Relaxed structures from a DFT study of Sn at the Σ5 (310)[001] symmetric tilt grain boundary in fcc Rh

They can include metastable forms and reference structures, such as a clean host or a free molecule. Learned potentials proposed many of the starting structures, and made any amorphous part.

A periodic cell (Rh151Sn), relaxed in r2SCAN with the first 24 atoms held:
152
Lattice="7.6012 6.0093 0 -7.6012 6.0093 0 0 0 23.541" pbc="T T T"
Rh -1.9 2.79 0.584
Rh 1.9 2.79 0.584
Rh -1.9 8.799 0.584
Rh 1.9 8.799 0.584
Rh 0 0.885 0.99
Rh -3.801 6.894 0.99
Rh 0 6.894 0.99
Rh 3.801 6.894 0.99
Rh -5.701 5.105 1.767
Rh -1.9 5.105 1.767
Rh 1.9 5.105 1.767
Rh 5.701 5.105 1.767
Rh -1.9 2.1 21.774
Rh 1.9 2.1 21.774
Rh -1.9 8.109 21.774
Rh 1.9 8.109 21.774
Rh -3.8 3.89 22.551
Rh 0 3.889 22.551
Rh 3.8 3.89 22.551
Rh 0 9.899 22.551
Rh -5.701 5.795 22.957
Rh -1.9 5.795 22.957
Rh 1.9 5.794 22.957
Rh 5.701 5.795 22.957
Rh -3.801 3.295 2.264
Rh 0 3.295 2.26
Rh 3.801 3.295 2.261
Rh 0 9.304 2.26
Rh -5.698 7.507 2.849
Rh -1.901 7.507 2.849
Rh 1.901 7.508 2.847
Rh 5.702 7.508 2.847
Rh -3.801 5.689 3.479
Rh -0.002 5.689 3.478
Rh 3.8 5.69 3.48
Rh 0 11.699 3.477
Rh -1.899 3.883 4.104
Rh 1.9 3.883 4.103
Rh -1.901 9.892 4.103
Rh 1.898 9.892 4.104
Rh 0.004 2.087 4.676
Rh -3.801 8.094 4.681
Rh -0.005 8.097 4.677
Rh 3.8 8.094 4.676
Rh -5.701 6.302 5.257
Rh -1.901 6.303 5.257
Rh 1.894 6.306 5.254
Rh 5.706 6.306 5.252
Rh -3.801 4.489 5.877
Rh 0.001 4.488 5.876
Rh 3.798 4.498 5.865
Rh -0.004 10.498 5.876
Rh -1.903 2.675 6.49
Rh 1.902 2.682 6.5
Rh -1.908 8.692 6.501
Rh 1.899 8.685 6.491
Rh -0.007 0.887 7.065
Rh -3.804 6.901 7.081
Rh 0.002 6.896 7.064
Rh 3.797 6.894 7.074
Rh -5.702 5.096 7.646
Rh -1.905 5.097 7.646
Rh 1.904 5.097 7.644
Rh 5.69 5.099 7.644
Rh -3.803 3.266 8.269
Rh -0.01 3.292 8.268
Rh 3.798 3.299 8.298
Rh 0.004 9.301 8.268
Rh -5.716 7.476 8.893
Rh -1.894 7.477 8.895
Rh 1.897 7.474 8.906
Rh 5.698 7.474 8.906
Rh -3.804 5.639 9.465
Rh -0.009 5.702 9.472
Rh 3.798 5.689 9.506
Rh 0.003 11.71 9.471
Rh -1.907 3.868 9.98
Rh 1.851 3.901 9.984
Rh -1.857 9.912 9.983
Rh 1.901 9.876 9.98
Rh -0.004 2.101 10.767
Rh 0.002 8.11 10.766
Rh 3.8 8.103 10.79
Sn -3.806 8.056 10.949
Rh -5.744 6.15 11.198
Rh -1.864 6.151 11.197
Rh 1.883 6.205 11.191
Rh 5.713 6.206 11.191
Rh -1.897 3.239 12.353
Rh 1.848 3.263 12.369
Rh 1.89 9.247 12.353
Rh -1.856 9.27 12.368
Rh -3.807 5.131 12.79
Rh -0.012 5.151 12.815
Rh 3.795 5.156 12.784
Rh 0 11.162 12.814
Rh 1.893 6.931 13.543
Rh 5.699 6.931 13.543
Rh -5.71 6.929 13.551
Rh -1.899 6.93 13.551
Rh -3.804 8.747 14.047
Rh 3.798 8.732 14.04
Rh -0.015 2.728 14.065
Rh 0.007 8.738 14.066
Rh -5.701 4.523 14.637
Rh -1.908 4.523 14.637
Rh 1.899 4.527 14.648
Rh 5.694 4.527 14.647
Rh -0.004 0.329 15.268
Rh -3.803 6.34 15.262
Rh -0.002 6.338 15.269
Rh 3.798 6.338 15.262
Rh -1.906 2.13 15.893
Rh 1.902 2.134 15.89
Rh -1.904 8.143 15.89
Rh 1.903 8.14 15.893
Rh -3.803 3.924 16.466
Rh -0.002 3.925 16.469
Rh 3.798 3.928 16.471
Rh -0.001 9.934 16.469
Rh -5.703 5.716 17.042
Rh -1.905 5.716 17.042
Rh 1.896 5.718 17.047
Rh 5.7 5.717 17.047
Rh -0.002 1.515 17.665
Rh -3.803 7.524 17.665
Rh -0.003 7.524 17.666
Rh 3.798 7.522 17.665
Rh -1.902 3.321 18.286
Rh 1.899 3.322 18.287
Rh -1.902 9.332 18.287
Rh 1.899 9.331 18.287
Rh -3.803 5.11 18.861
Rh -0.003 5.112 18.863
Rh 3.798 5.112 18.864
Rh -0.002 11.12 18.863
Rh -5.704 6.905 19.436
Rh -1.904 6.905 19.435
Rh 1.897 6.905 19.437
Rh 5.698 6.905 19.437
Rh -0.002 2.7 20.065
Rh -3.802 8.709 20.064
Rh -0.002 8.709 20.066
Rh 3.799 8.709 20.065
Rh -5.701 4.512 20.692
Rh -1.901 4.512 20.691
Rh 1.9 4.511 20.693
Rh 5.701 4.512 20.693
Rh 0 0.299 21.279
Rh -3.801 6.307 21.276
Rh -0.001 6.308 21.279
Rh 3.8 6.307 21.278

A periodic cell (Rh151Sn), relaxed in r2SCAN with the first 24 atoms held:
152
Lattice="7.6012 6.0093 0 -7.6012 6.0093 0 0 0 23.541" pbc="T T T"
Rh -1.9 2.79 0.584
Rh 1.9 2.79 0.584
Rh -1.9 8.799 0.584
Rh 1.9 8.799 0.584
Rh 0 0.885 0.99
Rh -3.801 6.894 0.99
Rh 0 6.894 0.99
Rh 3.801 6.894 0.99
Rh -5.701 5.105 1.767
Rh -1.9 5.105 1.767
Rh 1.9 5.105 1.767
Rh 5.701 5.105 1.767
Rh -1.9 2.1 21.774
Rh 1.9 2.1 21.774
Rh -1.9 8.109 21.774
Rh 1.9 8.109 21.774
Rh -3.8 3.89 22.551
Rh 0 3.889 22.551
Rh 3.8 3.89 22.551
Rh 0 9.899 22.551
Rh -5.701 5.795 22.957
Rh -1.9 5.795 22.957
Rh 1.9 5.794 22.957
Rh 5.701 5.795 22.957
Rh -3.801 3.299 2.264
Rh 0 3.299 2.263
Rh 3.8 3.299 2.26
Rh 0.001 9.308 2.26
Rh -1.899 1.505 2.849
Rh 1.902 1.502 2.848
Rh -1.899 7.513 2.848
Rh 1.902 7.512 2.848
Rh -3.801 5.696 3.478
Rh -0.002 5.697 3.478
Rh 3.802 5.697 3.476
Rh -0.003 11.707 3.475
Rh -1.901 3.892 4.106
Rh 1.899 3.892 4.104
Rh -1.901 9.902 4.107
Rh 1.899 9.901 4.104
Rh 0.001 2.097 4.68
Rh -3.801 8.108 4.675
Rh 0 8.108 4.675
Rh 3.8 8.106 4.68
Rh -5.702 6.319 5.25
Rh -1.902 6.314 5.255
Rh 1.899 6.318 5.251
Rh 5.7 6.314 5.255
Rh -3.803 4.505 5.878
Rh -0.001 4.505 5.877
Rh 3.794 4.508 5.879
Rh 0.002 10.517 5.877
Rh -1.903 2.694 6.498
Rh 1.899 2.691 6.499
Rh -1.903 8.721 6.479
Rh 1.896 8.702 6.499
Rh -0.003 0.905 7.073
Rh -3.803 6.918 7.072
Rh -0.006 6.918 7.071
Rh 3.796 6.915 7.073
Rh -5.712 5.119 7.637
Rh 1.905 5.119 7.638
Rh -1.903 5.119 7.66
Rh 5.698 5.12 7.656
Rh -3.803 3.311 8.276
Rh -0.003 3.312 8.276
Rh 3.793 3.316 8.279
Rh 0.001 9.325 8.279
Rh 1.896 1.504 8.911
Rh -1.905 7.534 8.852
Rh 1.894 7.513 8.912
Rh 5.697 7.48 8.897
Rh -3.831 5.7 9.463
Rh 0.022 5.699 9.462
Rh 3.794 5.713 9.496
Rh -0.001 11.723 9.495
Rh -1.905 3.859 9.97
Rh 1.887 3.915 9.996
Rh -1.905 9.914 10.003
Rh 1.906 9.924 9.994
Rh 0.004 2.101 10.767
Rh 3.791 8.11 10.768
Rh -3.842 8.188 10.773
Rh 0.035 8.191 10.776
Rh -5.71 6.225 11.187
Sn -1.902 6.231 11.21
Rh 1.902 6.226 11.187
Rh 5.698 6.22 11.187
Rh -1.903 3.194 12.354
Rh 1.889 3.21 12.36
Rh -1.903 9.231 12.366
Rh 1.907 9.221 12.359
Rh -3.845 5.088 12.811
Rh 0.036 5.085 12.814
Rh 3.796 5.113 12.764
Rh -0.008 11.123 12.764
Rh -5.713 6.905 13.547
Rh 1.903 6.907 13.547
Rh 5.696 6.898 13.545
Rh -1.905 6.918 13.621
Rh -0.006 2.692 14.05
Rh -3.812 8.722 14.054
Rh 0.005 8.723 14.053
Rh 3.8 8.702 14.05
Rh -1.904 4.495 14.632
Rh 1.904 4.497 14.646
Rh -1.905 10.507 14.636
Rh 1.89 10.507 14.645
Rh -0.004 0.304 15.264
Rh -3.815 6.311 15.268
Rh 0.009 6.312 15.269
Rh 3.8 6.314 15.263
Rh -1.901 2.107 15.891
Rh 1.899 2.106 15.892
Rh -1.901 8.137 15.914
Rh 1.9 8.116 15.892
Rh -3.802 3.905 16.466
Rh -0.002 3.905 16.467
Rh 3.795 3.907 16.467
Rh 0.003 9.917 16.467
Rh -5.708 5.697 17.049
Rh -1.904 5.701 17.04
Rh 1.903 5.697 17.049
Rh 5.698 5.695 17.044
Rh -0.004 1.498 17.664
Rh -3.805 7.507 17.668
Rh 0 7.508 17.669
Rh 3.8 7.508 17.664
Rh -1.902 3.308 18.284
Rh 1.898 3.306 18.287
Rh -1.901 9.318 18.29
Rh 1.901 9.316 18.288
Rh -3.803 5.099 18.861
Rh -0.003 5.099 18.861
Rh 3.8 5.098 18.864
Rh -0.003 11.108 18.864
Rh -5.705 6.894 19.438
Rh -1.904 6.894 19.437
Rh 1.898 6.894 19.438
Rh 5.697 6.895 19.436
Rh -0.002 2.691 20.063
Rh -3.803 8.7 20.067
Rh -0.001 8.701 20.067
Rh 3.799 8.7 20.064
Rh -5.7 4.506 20.693
Rh -1.9 4.506 20.691
Rh 1.899 4.507 20.692
Rh 5.701 4.507 20.692
Rh -0.001 0.294 21.278
Rh -3.801 6.302 21.277
Rh 0 6.302 21.277
Rh 3.8 6.302 21.279

A periodic cell (Rh151Sn), relaxed in r2SCAN with the first 24 atoms held:
152
Lattice="7.6012 6.0093 0 -7.6012 6.0093 0 0 0 23.541" pbc="T T T"
Rh -1.9 2.79 0.584
Rh 1.9 2.79 0.584
Rh -1.9 8.799 0.584
Rh 1.9 8.799 0.584
Rh 0 0.885 0.99
Rh -3.801 6.894 0.99
Rh 0 6.894 0.99
Rh 3.801 6.894 0.99
Rh -5.701 5.105 1.767
Rh -1.9 5.105 1.767
Rh 1.9 5.105 1.767
Rh 5.701 5.105 1.767
Rh -1.9 2.1 21.774
Rh 1.9 2.1 21.774
Rh -1.9 8.109 21.774
Rh 1.9 8.109 21.774
Rh -3.8 3.89 22.551
Rh 0 3.889 22.551
Rh 3.8 3.89 22.551
Rh 0 9.899 22.551
Rh -5.701 5.795 22.957
Rh -1.9 5.795 22.957
Rh 1.9 5.794 22.957
Rh 5.701 5.795 22.957
Rh -3.799 3.298 2.26
Rh -0.001 3.298 2.26
Rh 3.801 3.296 2.264
Rh -0.001 9.305 2.265
Rh -5.7 7.509 2.849
Rh 1.902 7.508 2.847
Rh -1.898 1.501 2.853
Rh -1.899 7.509 2.851
Rh -3.801 5.694 3.478
Rh -0.002 5.694 3.479
Rh 3.8 5.693 3.478
Rh -0.001 11.702 3.477
Rh -1.902 3.889 4.102
Rh 1.898 3.889 4.101
Rh -1.902 9.893 4.107
Rh 1.9 9.897 4.101
Rh 0.003 2.093 4.68
Rh -3.802 8.098 4.684
Rh 0.001 8.099 4.684
Rh 3.796 8.103 4.681
Rh 5.7 6.316 5.239
Rh -5.701 6.303 5.257
Rh -1.902 6.31 5.261
Rh 1.898 6.304 5.257
Rh -3.801 4.499 5.877
Rh -0.004 4.499 5.877
Rh 3.796 4.496 5.876
Rh -0.001 10.505 5.877
Rh -1.904 2.692 6.5
Rh 1.881 2.681 6.48
Rh -1.904 8.697 6.515
Rh 1.914 8.691 6.48
Rh -0.002 0.899 7.07
Rh -3.803 6.9 7.079
Rh -0.006 6.901 7.079
Rh 3.795 6.908 7.069
Rh 5.697 5.125 7.606
Rh -5.705 5.108 7.654
Rh -1.903 5.093 7.654
Rh 1.897 5.109 7.654
Rh -3.812 3.295 8.281
Rh 0.004 3.296 8.281
Rh 3.767 3.287 8.268
Rh 0.026 9.299 8.27
Rh -1.905 7.444 8.905
Rh -5.681 7.503 8.917
Rh 1.871 7.504 8.916
Rh 5.697 7.494 8.912
Rh -3.815 5.683 9.506
Rh 0.007 5.682 9.507
Rh 3.771 5.755 9.472
Rh 0.023 11.764 9.473
Rh -1.904 3.879 9.993
Rh 1.909 3.89 10.001
Sn -1.906 9.906 10.005
Rh 1.884 9.899 10
Rh 0.009 2.116 10.784
Rh -3.833 8.039 10.845
Rh 0.028 8.038 10.84
Rh 3.788 8.125 10.782
Rh -5.717 6.191 11.2
Rh -1.904 6.176 11.191
Rh 1.91 6.191 11.201
Rh 5.697 6.24 11.198
Rh -1.905 3.218 12.356
Rh 1.884 3.239 12.363
Rh -1.903 9.243 12.414
Rh 1.909 9.248 12.362
Rh -3.801 5.127 12.777
Rh -0.012 5.127 12.778
Rh 3.786 5.138 12.806
Rh 0.001 11.146 12.805
Rh -5.707 6.923 13.544
Rh -1.905 6.912 13.543
Rh 1.897 6.923 13.544
Rh 5.696 6.921 13.562
Rh -0.007 2.716 14.049
Rh -3.818 8.726 14.047
Rh 0.01 8.727 14.048
Rh 3.799 8.725 14.05
Rh -5.701 4.514 14.638
Rh -1.904 4.507 14.634
Rh 1.892 4.514 14.639
Rh 5.697 4.517 14.66
Rh -0.003 0.317 15.268
Rh -3.803 6.327 15.259
Rh -0.004 6.327 15.259
Rh 3.798 6.326 15.269
Rh -1.902 2.124 15.897
Rh 1.897 2.12 15.891
Rh -1.902 8.13 15.885
Rh 1.901 8.129 15.892
Rh -3.803 3.915 16.467
Rh -0.003 3.916 16.467
Rh 3.796 3.915 16.469
Rh 0.001 9.924 16.469
Rh -5.702 5.706 17.043
Rh -1.904 5.706 17.039
Rh 1.894 5.706 17.044
Rh 5.697 5.709 17.051
Rh -0.002 1.506 17.665
Rh -3.803 7.515 17.661
Rh -0.003 7.515 17.662
Rh 3.797 7.515 17.666
Rh -1.902 3.314 18.287
Rh 1.898 3.314 18.287
Rh -1.902 9.324 18.284
Rh 1.899 9.324 18.287
Rh -3.802 5.105 18.861
Rh -0.004 5.105 18.861
Rh 3.797 5.105 18.864
Rh -0.002 11.115 18.863
Rh -5.703 6.9 19.435
Rh -1.904 6.9 19.434
Rh 1.895 6.9 19.435
Rh 5.697 6.901 19.438
Rh -0.001 2.696 20.065
Rh -3.802 8.704 20.063
Rh -0.002 8.704 20.063
Rh 3.798 8.705 20.065
Rh -5.701 4.51 20.692
Rh -1.901 4.51 20.692
Rh 1.9 4.509 20.692
Rh 5.701 4.509 20.692
Rh 0 0.296 21.277
Rh -3.801 6.306 21.277
Rh -0.001 6.305 21.277
Rh 3.8 6.305 21.278

A periodic cell (Rh151Sn), relaxed in r2SCAN with the first 24 atoms held:
152
Lattice="7.6012 6.0093 0 -7.6012 6.0093 0 0 0 23.541" pbc="T T T"
Rh -1.9 2.79 0.584
Rh 1.9 2.79 0.584
Rh -1.9 8.799 0.584
Rh 1.9 8.799 0.584
Rh 0 0.885 0.99
Rh -3.801 6.894 0.99
Rh 0 6.894 0.99
Rh 3.801 6.894 0.99
Rh -5.701 5.105 1.767
Rh -1.9 5.105 1.767
Rh 1.9 5.105 1.767
Rh 5.701 5.105 1.767
Rh -1.9 2.1 21.774
Rh 1.9 2.1 21.774
Rh -1.9 8.109 21.774
Rh 1.9 8.109 21.774
Rh -3.8 3.89 22.551
Rh 0 3.889 22.551
Rh 3.8 3.89 22.551
Rh 0 9.899 22.551
Rh -5.701 5.795 22.957
Rh -1.9 5.795 22.957
Rh 1.9 5.794 22.957
Rh 5.701 5.795 22.957
Rh -3.8 3.297 2.267
Rh 0.001 3.299 2.263
Rh 3.8 3.298 2.265
Rh -0.001 9.307 2.262
Rh -1.898 1.503 2.847
Rh 1.9 1.504 2.849
Rh 1.9 7.512 2.847
Rh -1.9 7.513 2.85
Rh -3.802 5.697 3.475
Rh -0.001 5.699 3.475
Rh 3.799 5.695 3.481
Rh -0.002 11.708 3.476
Rh -1.896 3.895 4.106
Rh 1.899 3.891 4.108
Rh -1.901 9.901 4.108
Rh 1.895 9.904 4.107
Rh -0.002 2.095 4.683
Rh -3.8 8.103 4.682
Rh 0.001 8.104 4.683
Rh 3.8 8.115 4.661
Rh -5.702 6.314 5.254
Rh -1.902 6.314 5.253
Rh 1.9 6.317 5.257
Rh 5.699 6.316 5.258
Rh -3.803 4.506 5.88
Rh -0.011 4.505 5.87
Rh 3.799 4.504 5.886
Rh 0.007 10.515 5.869
Rh -1.909 2.692 6.497
Rh 1.9 2.691 6.499
Rh -1.906 8.7 6.499
Rh 1.902 8.701 6.498
Rh 0 0.905 7.075
Rh -3.804 6.898 7.073
Rh -0.008 6.916 7.076
Rh 3.797 6.92 7.069
Rh -5.702 5.109 7.65
Rh -1.907 5.109 7.649
Rh 1.877 5.107 7.634
Rh 5.717 5.108 7.635
Rh -3.804 3.307 8.29
Rh -0.003 3.319 8.268
Rh 3.797 3.28 8.286
Rh -0.004 9.328 8.268
Rh -1.885 1.517 8.911
Rh -5.705 7.503 8.911
Rh -1.907 7.503 8.912
Rh 1.876 7.526 8.91
Rh -3.804 5.712 9.5
Rh -0.008 5.714 9.493
Rh 0.001 11.722 9.495
Sn 3.795 5.707 9.595
Rh -1.899 3.914 10.006
Rh 1.834 3.884 10.01
Rh -1.843 9.894 10.01
Rh 1.893 9.922 10.007
Rh -0.009 2.106 10.776
Rh -3.803 8.128 10.778
Rh 0.004 8.117 10.774
Rh 3.797 8.224 10.838
Rh -5.707 6.224 11.19
Rh -1.9 6.224 11.191
Rh 1.819 6.231 11.228
Rh 5.773 6.229 11.227
Rh -1.881 3.214 12.367
Rh 1.893 3.218 12.371
Rh -1.899 9.227 12.371
Rh 1.876 9.225 12.367
Rh -3.807 5.118 12.76
Rh -0.024 5.103 12.795
Rh 3.794 5.127 12.802
Rh 0.014 11.114 12.796
Rh -5.703 6.908 13.546
Rh -1.908 6.908 13.546
Rh 1.898 6.908 13.572
Rh 5.694 6.907 13.571
Rh -3.804 8.718 14.046
Rh 3.798 8.714 14.038
Rh -0.001 2.703 14.057
Rh -0.006 8.712 14.057
Rh -1.911 4.501 14.638
Rh 1.894 4.501 14.642
Rh -1.903 10.51 14.642
Rh 1.903 10.51 14.638
Rh 0.001 0.307 15.268
Rh -3.803 6.317 15.261
Rh -0.007 6.316 15.268
Rh 3.797 6.319 15.272
Rh -1.902 2.117 15.897
Rh 1.903 2.111 15.892
Rh -1.904 8.12 15.891
Rh 1.9 8.127 15.897
Rh -3.803 3.907 16.468
Rh -0.003 3.908 16.469
Rh 3.799 3.908 16.468
Rh -0.001 9.917 16.469
Rh -5.702 5.699 17.044
Rh -1.905 5.699 17.043
Rh 1.895 5.7 17.046
Rh 5.7 5.7 17.045
Rh -0.001 1.5 17.666
Rh -3.803 7.509 17.664
Rh -0.003 7.509 17.666
Rh 3.798 7.509 17.668
Rh -1.902 3.309 18.287
Rh 1.899 3.309 18.285
Rh -1.901 9.319 18.285
Rh 1.9 9.319 18.288
Rh -3.802 5.1 18.864
Rh -0.004 5.101 18.863
Rh 3.798 5.101 18.861
Rh -0.001 11.11 18.863
Rh -5.704 6.896 19.436
Rh -1.904 6.897 19.436
Rh 1.897 6.895 19.437
Rh 5.698 6.896 19.437
Rh -0.002 2.692 20.065
Rh -3.802 8.701 20.063
Rh -0.002 8.702 20.065
Rh 3.799 8.701 20.066
Rh -5.702 4.508 20.693
Rh -1.9 4.507 20.693
Rh 1.9 4.507 20.692
Rh 5.701 4.507 20.692
Rh 0 0.294 21.277
Rh -3.801 6.303 21.277
Rh -0.001 6.304 21.278
Rh 3.8 6.303 21.277

A periodic cell (Rh151Sn), relaxed in r2SCAN with the first 24 atoms held:
152
Lattice="7.6012 6.0093 0 -7.6012 6.0093 0 0 0 23.541" pbc="T T T"
Rh -1.9 2.79 0.584
Rh 1.9 2.79 0.584
Rh -1.9 8.799 0.584
Rh 1.9 8.799 0.584
Rh 0 0.885 0.99
Rh -3.801 6.894 0.99
Rh 0 6.894 0.99
Rh 3.801 6.894 0.99
Rh -5.701 5.105 1.767
Rh -1.9 5.105 1.767
Rh 1.9 5.105 1.767
Rh 5.701 5.105 1.767
Rh -1.9 2.1 21.774
Rh 1.9 2.1 21.774
Rh -1.9 8.109 21.774
Rh 1.9 8.109 21.774
Rh -3.8 3.89 22.551
Rh 0 3.889 22.551
Rh 3.8 3.89 22.551
Rh 0 9.899 22.551
Rh -5.701 5.795 22.957
Rh -1.9 5.795 22.957
Rh 1.9 5.794 22.957
Rh 5.701 5.795 22.957
Rh -3.8 3.297 2.263
Rh 0 3.302 2.259
Rh 3.8 3.297 2.266
Rh -0.001 9.311 2.26
Rh -1.891 1.505 2.854
Rh -5.699 7.511 2.853
Rh -1.898 7.511 2.852
Rh 1.893 7.513 2.854
Rh -3.801 5.693 3.482
Rh -0.001 5.693 3.481
Rh 3.8 5.709 3.463
Rh -0.001 11.702 3.481
Rh -1.902 3.889 4.106
Rh 1.897 3.893 4.106
Rh -1.9 9.902 4.106
Rh 1.901 9.899 4.105
Rh -0.007 2.093 4.674
Rh -3.8 8.104 4.689
Rh 0.006 8.104 4.673
Rh 3.8 8.102 4.685
Rh -5.7 6.308 5.26
Rh -1.904 6.309 5.26
Rh 1.898 6.313 5.259
Rh 5.701 6.313 5.258
Rh -3.802 4.485 5.881
Rh -0.006 4.507 5.883
Rh 3.799 4.516 5.856
Rh 0.002 10.515 5.883
Rh -1.902 2.688 6.506
Rh 1.873 2.685 6.482
Rh -1.878 8.693 6.484
Rh 1.895 8.697 6.506
Rh 0.007 0.907 7.081
Rh -3.806 6.879 7.075
Rh -0.015 6.916 7.08
Rh 3.796 6.904 7.085
Rh -5.706 5.109 7.66
Rh -1.902 5.11 7.661
Rh 1.883 5.133 7.654
Rh 5.711 5.133 7.654
Rh -3.803 3.307 8.29
Rh 0.001 3.307 8.285
Rh -0.006 9.316 8.285
Sn 3.797 3.282 8.373
Rh -5.738 7.479 8.947
Rh -1.872 7.478 8.947
Rh 1.895 7.506 8.92
Rh 5.702 7.506 8.921
Rh -3.804 5.707 9.514
Rh 0.01 5.7 9.511
Rh 3.797 5.76 9.525
Rh -0.016 11.708 9.512
Rh -1.9 3.895 10
Rh 1.894 9.905 9.999
Rh 1.823 3.917 10.052
Rh -1.832 9.926 10.051
Rh -0.008 2.106 10.812
Rh 0.004 8.115 10.808
Rh 3.799 8.151 10.812
Rh -3.802 8.064 10.882
Rh -5.722 6.188 11.203
Rh -1.885 6.188 11.203
Rh 1.9 6.233 11.201
Rh 5.695 6.232 11.201
Rh -1.903 3.23 12.364
Rh 1.892 3.218 12.383
Rh -1.898 9.226 12.383
Rh 1.896 9.238 12.363
Rh -3.807 5.122 12.77
Rh 0.004 5.122 12.777
Rh 3.794 5.119 12.768
Rh -0.017 11.132 12.776
Rh -5.708 6.91 13.546
Rh -1.904 6.91 13.546
Rh 1.899 6.917 13.549
Rh 5.692 6.918 13.548
Rh -3.805 8.716 14.048
Rh 3.797 8.721 14.047
Rh -0.008 2.708 14.052
Rh 0.001 8.717 14.052
Rh -1.903 4.506 14.636
Rh 1.899 4.508 14.636
Rh 5.693 4.508 14.636
Rh 1.894 10.515 14.634
Rh -0.004 0.311 15.262
Rh -3.804 6.318 15.26
Rh -0.002 6.32 15.263
Rh 3.798 6.321 15.263
Rh -1.903 2.116 15.89
Rh 1.899 2.115 15.889
Rh -1.902 8.124 15.889
Rh 1.9 8.125 15.89
Rh -3.803 3.911 16.464
Rh -0.002 3.911 16.466
Rh 3.798 3.91 16.467
Rh -0.002 9.92 16.465
Rh -5.705 5.702 17.041
Rh -1.904 5.702 17.041
Rh 1.897 5.702 17.042
Rh 5.697 5.702 17.042
Rh -0.003 1.502 17.662
Rh -3.803 7.511 17.661
Rh -0.002 7.511 17.662
Rh 3.798 7.511 17.663
Rh -1.902 3.311 18.284
Rh 1.899 3.311 18.284
Rh -1.901 9.32 18.285
Rh 1.899 9.321 18.285
Rh -3.803 5.102 18.86
Rh -0.003 5.102 18.861
Rh 3.798 5.102 18.861
Rh -0.003 11.111 18.86
Rh -5.704 6.898 19.435
Rh -1.904 6.897 19.435
Rh 1.896 6.897 19.435
Rh 5.697 6.898 19.435
Rh -0.002 2.693 20.062
Rh -3.803 8.702 20.062
Rh -0.002 8.702 20.062
Rh 3.799 8.702 20.062
Rh -5.701 4.508 20.691
Rh -1.901 4.508 20.691
Rh 1.9 4.508 20.691
Rh 5.701 4.508 20.691
Rh -0.001 0.295 21.276
Rh -3.801 6.304 21.276
Rh -0.001 6.304 21.277
Rh 3.8 6.304 21.275
